Relaxed structures from a DFT study of the reaction O-H* + SiH2(NEt2)2 → O-SiH2(NEt2)* + HNEt2 (first ligand exchange) on amorphous SiO2 with 4.1 OH per nm²

They can include metastable forms and reference structures, such as a clean host or a free molecule. Learned potentials proposed many of the starting structures, and made any amorphous part.

A slab (C4H23NO60Si30), relaxed in r2SCAN+rVV10 with the first 34 atoms held:
118
Lattice="12.0481 0 0 -0.1842 12.0409 0 0 0 30" pbc="T T F"
H 6.495 8.504 6
H 1.397 2.37 6.221
H 5.891 4.253 6.189
H 11.44 11.547 6.236
O 0.269 11.59 6.618
O 0.771 2.226 6.933
O 8.161 3.645 7.092
H 10.634 4.226 7.212
Si 6.606 3.958 7.436
Si 6.571 8.685 7.449
Si 0.771 0.764 7.654
O 7.192 10.182 7.744
H 2.94 4.14 7.884
Si 9.444 3.98 8.027
O 5.941 2.668 8.148
O 7.549 7.546 8.092
O 5.076 8.57 8.086
O 2.237 0.405 8.21
O 6.488 5.182 8.481
O 9.145 0.083 8.704
O 11.695 0.874 8.784
O 9.067 5.368 8.81
O 3.884 10.753 8.875
O 9.703 2.679 8.951
Si 7.654 6.183 8.968
Si 7.948 10.878 9
Si 3.326 0.06 9.346
Si 10.2 1.178 9.301
Si 4.285 9.267 9.312
O 8.806 9.659 9.647
O 2.968 8.441 9.835
O 6.863 11.426 10.101
O 5.329 9.28 10.562
O 2.308 11.819 10.685
Si 3.016 4.295 9.329
O 3.011 5.89 9.457
O 4.471 1.164 9.66
Si 5.364 2.515 9.668
O 4.387 3.749 9.99
O 1.811 3.584 10.15
O 7.315 6.423 10.531
Si 2.848 7.019 10.57
O 6.526 2.61 10.813
O 10.337 1.088 10.903
Si 9.2 9.466 11.214
O 1.403 6.787 11.269
O 11.728 3.268 11.53
O 10.681 9.998 11.504
O 4.137 7.027 11.568
Si 1.294 3.31 11.663
O 9 7.955 11.712
Si 7.104 11.479 11.703
O 9.039 3.173 11.764
Si 10.452 2.361 11.909
Si 4.963 8.396 11.91
Si 7.61 2.43 12.005
Si 7.658 7.073 11.965
Si 2.005 0.28 12.141
O 7.946 0.852 12.076
O 8.179 10.355 12.103
O 1.95 1.916 12.218
O 0.325 11.792 12.376
O 6.408 7.987 12.497
O 1.679 4.577 12.631
Si 1.16 6.129 12.74
O 5.854 11.285 12.709
Si 11.415 10.583 12.82
O 3.971 9.248 12.856
O 7.948 6.016 13.141
O 11.703 6.159 13.337
O 2.759 11.617 13.268
O 10.722 1.839 13.403
O 0.219 9.334 13.382
O 7.142 2.773 13.522
H 3.972 4.685 13.692
O 1.956 7.182 13.704
O 10.335 11.242 13.866
Si 3.36 10.267 13.958
H 5.664 4.863 14.157
H 4.579 6.261 14.189
H 3.799 2.54 14.443
C 4.647 5.19 14.384
Si 1.156 8.45 14.376
H 7.994 10.294 14.416
Si 5.957 11.231 14.356
Si 10.332 0.708 14.487
Si 8.278 6.347 14.716
O 9.701 7.138 14.748
O 7.132 10.22 14.845
O 6.268 0.694 14.903
O 8.807 1.062 14.91
Si 7.39 1.847 14.851
Si 11.205 6.565 14.863
O 2.28 9.489 14.886
O 4.567 10.68 14.937
H 1.511 2.026 15.209
H 7.015 8.156 15.215
H 1.773 3.764 15.292
O 7.118 7.216 15.418
O 0.145 7.747 15.425
C 3.569 2.546 15.518
O 8.559 4.982 15.531
C 2.084 2.808 15.713
O 11.322 0.743 15.76
H 7.909 4.295 15.765
C 4.289 4.909 15.835
O 11.294 5.286 15.844
H 3.813 1.546 15.884
H 10.42 4.891 15.996
H 3.265 5.243 16.037
O 7.173 2.796 16.142
H 11.441 1.565 16.242
N 4.427 3.501 16.223
H 4.938 5.501 16.486
H 1.828 2.804 16.775
Si 5.787 2.997 17.093
H 5.521 1.685 17.715
H 6.195 4.056 18.035

A slab (C4H23NO60Si30), relaxed in r2SCAN+rVV10 with the first 34 atoms held:
118
Lattice="12.0481 0 0 -0.1842 12.0409 0 0 0 30" pbc="T T F"
H 6.495 8.504 6
H 1.397 2.37 6.221
H 5.891 4.253 6.189
H 11.44 11.547 6.235
O 0.269 11.591 6.618
O 0.771 2.226 6.933
O 8.161 3.645 7.092
H 10.633 4.226 7.212
Si 6.606 3.958 7.436
Si 6.571 8.685 7.449
Si 0.771 0.764 7.654
O 7.192 10.182 7.744
H 2.94 4.14 7.884
Si 9.444 3.98 8.027
O 5.941 2.668 8.148
O 7.549 7.546 8.092
O 5.076 8.57 8.086
O 2.237 0.405 8.21
O 6.488 5.182 8.481
O 9.145 0.083 8.704
O 11.695 0.874 8.784
O 9.067 5.368 8.81
O 3.884 10.753 8.875
O 9.703 2.679 8.951
Si 7.654 6.183 8.968
Si 7.948 10.878 9.001
Si 3.326 0.06 9.346
Si 10.2 1.178 9.301
Si 4.285 9.267 9.312
O 8.806 9.659 9.647
O 2.968 8.441 9.835
O 6.863 11.426 10.101
O 5.329 9.28 10.562
O 2.308 11.819 10.685
Si 3.018 4.299 9.328
O 3.026 5.895 9.452
O 4.472 1.162 9.659
Si 5.363 2.513 9.667
O 4.385 3.746 9.99
O 1.807 3.6 10.15
O 7.313 6.424 10.531
Si 2.852 7.018 10.569
O 6.526 2.612 10.81
O 10.34 1.097 10.903
Si 9.196 9.47 11.216
O 1.406 6.778 11.264
O 11.728 3.279 11.537
O 10.676 10.003 11.508
O 4.135 7.027 11.576
Si 1.296 3.317 11.664
O 8.999 7.957 11.712
Si 7.103 11.486 11.704
O 9.035 3.181 11.767
Si 10.451 2.371 11.908
Si 4.965 8.397 11.912
Si 7.608 2.434 12.005
Si 7.658 7.074 11.963
Si 2.002 0.283 12.138
O 7.952 0.857 12.07
O 8.173 10.356 12.105
O 1.947 1.917 12.204
O 0.321 11.799 12.373
O 6.409 7.987 12.497
O 1.692 4.576 12.639
Si 1.169 6.127 12.74
O 5.856 11.308 12.718
Si 11.416 10.588 12.82
O 3.98 9.253 12.858
O 7.949 6.014 13.137
O 11.711 6.159 13.336
O 2.755 11.611 13.258
O 10.714 1.846 13.402
O 0.224 9.339 13.377
O 7.127 2.773 13.52
O 1.964 7.19 13.693
O 10.343 11.246 13.874
Si 3.361 10.27 13.956
Si 1.161 8.454 14.37
H 7.988 10.311 14.426
Si 5.95 11.248 14.366
Si 10.325 0.714 14.484
H 3.644 1.929 14.648
Si 8.291 6.35 14.706
O 9.71 7.148 14.738
H 2.472 3.245 14.794
O 6.249 0.709 14.931
O 8.791 1.05 14.894
Si 7.379 1.851 14.851
Si 11.214 6.571 14.86
O 2.283 9.491 14.886
O 7.126 10.237 14.853
O 4.561 10.69 14.94
H 4.261 4.709 14.964
H 7.005 8.146 15.201
H 2.039 1.623 15.33
C 2.856 2.347 15.279
O 7.121 7.209 15.408
O 0.152 7.753 15.422
O 8.588 4.992 15.525
H 7.951 4.284 15.732
O 11.308 0.776 15.763
O 11.303 5.296 15.847
C 4.401 4.83 16.047
H 10.427 4.901 15.991
O 7.224 2.818 16.133
H 5.344 5.374 16.169
H 3.298 6.669 16.176
H 11.367 1.594 16.26
H 2.29 5.243 16.414
C 3.272 5.673 16.621
C 3.382 2.64 16.675
N 4.548 3.521 16.69
H 3.668 1.705 17.163
H 2.581 3.077 17.284
Si 6.051 3.074 17.315
H 3.379 5.776 17.703
H 5.902 1.819 18.078
H 6.667 4.177 18.082
